Relaxed surfaces of CoGe (C2/m)

Miller indices refer to the conventional cell with roughly a = 11.6 Å, b = 3.8 Å, c = 4.9 Å, beta = 101.1°. A slab's termination, or an adsorbate's site, needn't be the most stable one. Unless it was free, the lattice is the bulk crystal's, which may come from another functional.

A (31-1) slab with SH added as an adsorbate (Co32Ge32HS), relaxed in RPBE with the first 33 atoms held:
66
Lattice="7.3228 0 0 -3.4623 11.9937 0 0 0 24.0058" pbc="T T F"
Ge 5.987 2.301 6.503
Ge 2.169 4.073 6.578
Co 2.84 6.31 6.646
Ge 0.214 10.106 6.613
Co 4.675 0.264 6.697
Ge 4.339 8.157 6.731
Ge 2.214 0.718 6.943
Co -0.259 4.414 6.924
Ge 0.292 6.689 6.99
Co -2.154 10.512 7.064
Ge 2.785 10.552 7.44
Ge 4.715 4.834 7.455
Co 3.637 2.477 7.631
Co 1.792 8.426 7.618
Co -0.119 0.602 7.889
Co -0.859 8.572 8.057
Co 1.064 2.73 8.154
Co 5.945 2.894 8.883
Ge 4.715 0.713 9.004
Ge 2.969 6.692 8.968
Co 4.048 8.966 9.012
Ge 0.168 4.695 9.224
Ge -1.618 10.626 9.34
Co 2.255 0.985 9.418
Co 0.563 7.027 9.473
Ge 1.027 9.356 9.638
Ge 2.786 3.34 9.676
Co 4.473 4.995 9.965
Ge -1.78 7.293 9.968
Co 2.751 11.04 10.092
Ge 0.025 1.381 10.166
Co 1.97 5.342 10.728
Co 0.225 11.33 10.711
Ge 5.64 3.284 11.278
Co -0.577 5.602 11.336
Ge 4.008 9.356 11.427
Co -2.284 11.666 11.426
Ge 2.866 1.334 11.768
Ge 1.019 7.335 11.846
Co 3.416 3.681 12.03
Co 1.604 9.647 11.969
Ge 3.919 6.013 12.061
Ge 5.497 0 12.184
Ge 0.965 3.958 12.435
Co -1.712 7.719 12.518
Co -0.262 1.79 12.552
Ge -0.755 10.008 12.576
Co 3.035 7.958 13.146
Co 4.589 1.924 13.317
Co 5.792 4.091 13.548
Co 2.049 2.165 13.835
Ge -2.497 11.894 13.92
Ge -0.553 6.165 14.061
Co 0.629 8.354 14.057
Co 4.395 6.125 14.348
Ge 2.342 9.981 14.304
Co 5.991 0.284 14.473
Ge 3.454 3.932 14.512
Co 0.968 4.407 14.727
Ge 4.777 8.516 14.684
Ge 3.588 0.383 14.813
Ge 2.079 6.473 14.767
Ge -0.351 2.407 14.924
Co -1.007 10.306 14.906
S 0.123 8.934 16.244
H 1.193 9.665 16.694

A (31-1) slab with SH added as an adsorbate (Co32Ge32HS), relaxed in RPBE with the first 33 atoms held:
66
Lattice="7.3228 0 0 -3.4623 11.9937 0 0 0 24.0058" pbc="T T F"
Ge 5.987 2.301 6.503
Ge 2.169 4.073 6.578
Co 2.84 6.31 6.646
Ge 0.214 10.106 6.613
Co 4.675 0.264 6.697
Ge 4.339 8.157 6.731
Ge 2.214 0.718 6.943
Co -0.259 4.414 6.924
Ge 0.292 6.689 6.99
Co -2.154 10.512 7.064
Ge 2.785 10.552 7.44
Ge 4.715 4.834 7.455
Co 3.637 2.477 7.631
Co 1.792 8.426 7.618
Co -0.119 0.602 7.889
Co -0.859 8.572 8.057
Co 1.064 2.73 8.154
Co 5.945 2.894 8.883
Ge 4.715 0.713 9.004
Ge 2.969 6.692 8.968
Co 4.048 8.966 9.012
Ge 0.168 4.695 9.224
Ge -1.618 10.626 9.34
Co 2.255 0.985 9.418
Co 0.563 7.027 9.473
Ge 1.027 9.356 9.638
Ge 2.786 3.34 9.676
Co 4.473 4.995 9.965
Ge -1.78 7.293 9.968
Co 2.751 11.04 10.092
Ge 0.025 1.381 10.166
Co 1.97 5.342 10.728
Co 0.225 11.33 10.711
Ge 5.629 3.298 11.302
Co -0.561 5.626 11.348
Co -2.279 11.675 11.446
Ge 3.97 9.38 11.453
Ge 2.873 1.332 11.759
Ge 1.162 7.309 11.801
Co 1.628 9.638 11.942
Co 3.381 3.697 12.031
Ge 3.793 6.059 12.09
Ge 2.058 11.953 12.252
Ge 0.956 3.973 12.432
Co -1.888 7.709 12.448
Ge -0.779 9.966 12.447
Co -0.265 1.773 12.592
Co 4.61 1.929 13.249
Co 3.044 8.127 13.369
Co 5.929 4.018 13.63
Co 2.062 2.186 13.831
Co 0.385 8.254 13.809
Ge -2.498 11.807 13.908
Ge -0.616 6.134 14
Co 4.266 6.128 14.374
Ge 1.848 10.032 14.408
Ge 3.631 3.844 14.517
Co 5.986 0.279 14.621
Co 1.256 4.485 14.721
Ge 3.52 0.544 14.802
Ge -2.177 8.478 14.75
Co -0.696 10.348 14.77
Ge -0.083 2.5 14.932
Ge 1.935 6.708 14.864
S 6.463 1.091 16.726
H 0.37 0.588 17.023

A (31-1) slab with NH3 added as an adsorbate (Co32Ge32H3N), relaxed in RPBE with the first 33 atoms held:
68
Lattice="7.3228 0 0 -3.4623 11.9937 0 0 0 24.0058" pbc="T T F"
Ge 5.987 2.301 6.503
Ge 2.169 4.073 6.578
Co 2.84 6.31 6.646
Ge 0.214 10.106 6.613
Co 4.675 0.264 6.697
Ge 4.339 8.157 6.731
Ge 2.214 0.718 6.943
Co -0.259 4.414 6.924
Ge 0.292 6.689 6.99
Co -2.154 10.512 7.064
Ge 2.785 10.552 7.44
Ge 4.715 4.834 7.455
Co 3.637 2.477 7.631
Co 1.792 8.426 7.618
Co -0.119 0.602 7.889
Co -0.859 8.572 8.057
Co 1.064 2.73 8.154
Co 5.945 2.894 8.883
Ge 4.715 0.713 9.004
Ge 2.969 6.692 8.968
Co 4.048 8.966 9.012
Ge 0.168 4.695 9.224
Ge -1.618 10.626 9.34
Co 2.255 0.985 9.418
Co 0.563 7.027 9.473
Ge 1.027 9.356 9.638
Ge 2.786 3.34 9.676
Co 4.473 4.995 9.965
Ge -1.78 7.293 9.968
Co 2.751 11.04 10.092
Ge 0.025 1.381 10.166
Co 1.97 5.342 10.728
Co 0.225 11.33 10.711
Ge 5.626 3.276 11.266
Co -0.559 5.635 11.345
Co -2.28 11.668 11.436
Ge 3.964 9.37 11.452
Ge 2.872 1.33 11.785
Ge 1.167 7.314 11.796
Co 1.628 9.645 11.937
Co 3.405 3.68 12.032
Ge 3.806 6.045 12.099
Ge 2.035 11.955 12.291
Ge 0.94 3.97 12.438
Ge -0.79 9.963 12.444
Co -1.885 7.718 12.451
Co -0.284 1.747 12.573
Co 4.601 1.917 13.317
Co 3.024 8.119 13.375
Co 5.768 4.109 13.512
Co 2.018 2.215 13.836
Co 0.37 8.241 13.798
Ge -2.456 11.868 13.884
Ge -0.615 6.135 14.019
Ge 1.756 10.064 14.334
Co 4.307 6.169 14.38
Ge 3.486 3.936 14.508
Co 1.056 4.455 14.744
Co 6.044 0.325 14.753
Ge 1.951 6.63 14.831
Ge -2.197 8.503 14.752
Co -0.732 10.368 14.774
Ge 3.523 0.569 14.885
Ge -0.323 2.509 14.863
H 3.835 11.073 16.66
N 3.097 11.786 16.689
H 6.915 0.577 17.238
H 2.299 11.392 17.192
